Relaxed crystal structures

HfMo3O8 (P63mc), relaxed in r2SCAN:
{"group": "P6_3mc", "cell": {"a": 5.718, "c": 10.197}, "sites": [["Mo", "6c", 0.1482, 0.8518, 0.25], ["Hf", "2b", "1/3", "2/3", 0.5025], ["O", "2a", 0, 0, 0.3875], ["O", "2b", "1/3", "2/3", 0.1552], ["O", "6c", 0.4864, 0.5136, 0.3648], ["O", "6c", 0.1686, 0.8314, 0.6328]]}

Zn2WMo2O8 (Cmc21), relaxed in r2SCAN:
{"group": "Cmc2_1", "cell": {"a": 5.754, "b": 10.023, "c": 9.935}, "sites": [["W", "4a", 0, 0.1456, 0.25], ["Mo", "8b", 0.217, 0.9262, 0.2498], ["Zn", "4a", 0, 0.3357, 0.9483], ["Zn", "4a", 0, 0.3337, 0.5165], ["O", "4a", 0, 0.0026, 0.3921], ["O", "4a", 0, 0.3302, 0.1442], ["O", "4a", 0, 0.4867, 0.3653], ["O", "8b", 0.7321, 0.7538, 0.3644], ["O", "4a", 0, 0.1662, 0.6316], ["O", "8b", 0.2483, 0.9146, 0.633]]}

Mg4W3Mo3O16 (P3m1), relaxed in r2SCAN:
{"group": "P3m1", "cell": {"a": 5.762, "c": 9.939}, "sites": [["Mo", "3d", 0.1454, 0.8546, 0.25], ["W", "3d", 0.8541, 0.1459, 0.7501], ["Mg", "1b", "1/3", "2/3", 0.9472], ["Mg", "1c", "2/3", "1/3", 0.4458], ["Mg", "1b", "1/3", "2/3", 0.5113], ["Mg", "1c", "2/3", "1/3", 0.013], ["O", "1a", 0, 0, 0.392], ["O", "1a", 0, 0, 0.8947], ["O", "1b", "1/3", "2/3", 0.1444], ["O", "1c", "2/3", "1/3", 0.644], ["O", "3d", 0.4875, 0.5125, 0.3657], ["O", "3d", 0.5127, 0.4873, 0.8665], ["O", "3d", 0.1679, 0.8321, 0.6318], ["O", "3d", 0.8327, 0.1673, 0.1332]]}

AlMoReO6 (P42nm), relaxed in r2SCAN:
{"group": "P4_2nm", "cell": {"a": 4.656, "c": 8.395}, "sites": [["Al", "2a", 0, 0, 0], ["Mo", "2a", 0, 0, 0.3502], ["Re", "2a", 0, 0, 0.6505], ["O", "4c", 0.2733, 0.2733, 0.0006], ["O", "4c", 0.3024, 0.3024, 0.3331], ["O", "4c", 0.2989, 0.2989, 0.6638]]}

ZnWMoO6 (P42nm), relaxed in r2SCAN:
{"group": "P4_2nm", "cell": {"a": 4.705, "c": 8.878}, "sites": [["Zn", "2a", 0, 0, 0], ["Mo", "2a", 0, 0, 0.3491], ["W", "2a", 0, 0, 0.6456], ["O", "4c", 0.2828, 0.2828, 0.0003], ["O", "4c", 0.2768, 0.2768, 0.3166], ["O", "4c", 0.2762, 0.2762, 0.6781]]}

GaTaMoO6 (P42nm), relaxed in r2SCAN:
{"group": "P4_2nm", "cell": {"a": 4.677, "c": 8.933}, "sites": [["Ga", "2a", 0, 0, 0], ["Mo", "2a", 0, 0, 0.3408], ["Ta", "2a", 0, 0, 0.6477], ["O", "4c", 0.2827, 0.2827, -0.0011], ["O", "4c", 0.2904, 0.2904, 0.3287], ["O", "4c", 0.2973, 0.2973, 0.6661]]}

HfMo3O8 (P3m1), relaxed in r2SCAN:
{"group": "P3m1", "cell": {"a": 5.702, "c": 4.883}, "sites": [["Mo", "3d", 0.1481, 0.8519, 0.5], ["Hf", "1c", "2/3", "1/3", 0.9735], ["O", "1a", 0, 0, 0.7862], ["O", "1b", "1/3", "2/3", 0.3064], ["O", "3d", 0.4994, 0.5006, 0.7231], ["O", "3d", 0.8318, 0.1682, 0.2523]]}

SnWMo2O8 (Cm), relaxed in r2SCAN:
{"group": "Cm", "cell": {"a": 9.913, "b": 5.684, "c": 4.819, "beta": 90.33}, "sites": [["W", "2a", 0.148, 0, 0.5], ["Mo", "4b", 0.9236, 0.2219, 0.4997], ["Sn", "2a", 0.6643, 0, 0.979], ["O", "2a", 0.0021, 0, 0.7884], ["O", "2a", 0.3286, 0, 0.3037], ["O", "2a", 0.4972, 0, 0.7243], ["O", "4b", 0.7478, 0.7483, 0.7237], ["O", "2a", 0.8302, 0, 0.2456], ["O", "4b", 0.0841, 0.2509, 0.2487]]}

GaMo2ReO8 (Cm), relaxed in r2SCAN:
{"group": "Cm", "cell": {"a": 9.724, "b": 5.633, "c": 4.63, "beta": 90.8}, "sites": [["Re", "2a", 0.149, 0, 0.5], ["Mo", "4b", 0.9261, 0.225, 0.4946], ["Ga", "2a", 0.6668, 0, 0.9725], ["O", "2a", 0.001, 0, 0.7948], ["O", "2a", 0.3288, 0, 0.2892], ["O", "2a", 0.5016, 0, 0.7269], ["O", "4b", 0.747, 0.748, 0.7233], ["O", "2a", 0.8276, 0, 0.2376], ["O", "4b", 0.0843, 0.2529, 0.2379]]}

SnWMo2O8 (P-1), relaxed in r2SCAN:
{"group": "P-1", "cell": {"a": 11.645, "b": 4.861, "c": 5.655, "alpha": 90.24, "beta": 121.4, "gamma": 90.51}, "sites": [["W", "2i", 0.1136, 0.9947, 0.024], ["Sn", "2i", 0.6364, -0.0206, 0.0263], ["Mo", "2i", 0.1107, 0.5122, 0.5129], ["Mo", "2i", 0.612, 0.4943, 0.5036], ["O", "2i", 0.0509, 0.2238, 0.2259], ["O", "2i", 0.5501, 0.1967, 0.2103], ["O", "2i", 0.0562, 0.2804, 0.7368], ["O", "2i", 0.5588, 0.2883, 0.729], ["O", "2i", 0.1946, 0.7155, 0.3076], ["O", "2i", 0.7034, 0.6713, 0.3084], ["O", "2i", 0.1858, 0.8102, 0.8083], ["O", "2i", 0.7054, 0.7946, 0.7909]]}

SnWMo2O8 (C2/m), relaxed in r2SCAN:
{"group": "C2/m", "cell": {"a": 9.915, "b": 5.684, "c": 9.626, "beta": 90.34}, "sites": [["Sn", "2a", 0, 0, 0], ["Sn", "2c", 0, 0, 0.5], ["W", "4i", 0.4837, 0, 0.2562], ["Mo", "8j", 0.259, 0.2222, 0.256], ["O", "4i", 0.3375, 0, 0.4005], ["O", "4i", 0.6641, 0, 0.1574], ["O", "4i", 0.8348, 0, 0.3659], ["O", "8j", 0.082, 0.7516, 0.3652], ["O", "4i", 0.1679, 0, 0.1266], ["O", "8j", 0.4184, 0.2474, 0.1278]]}
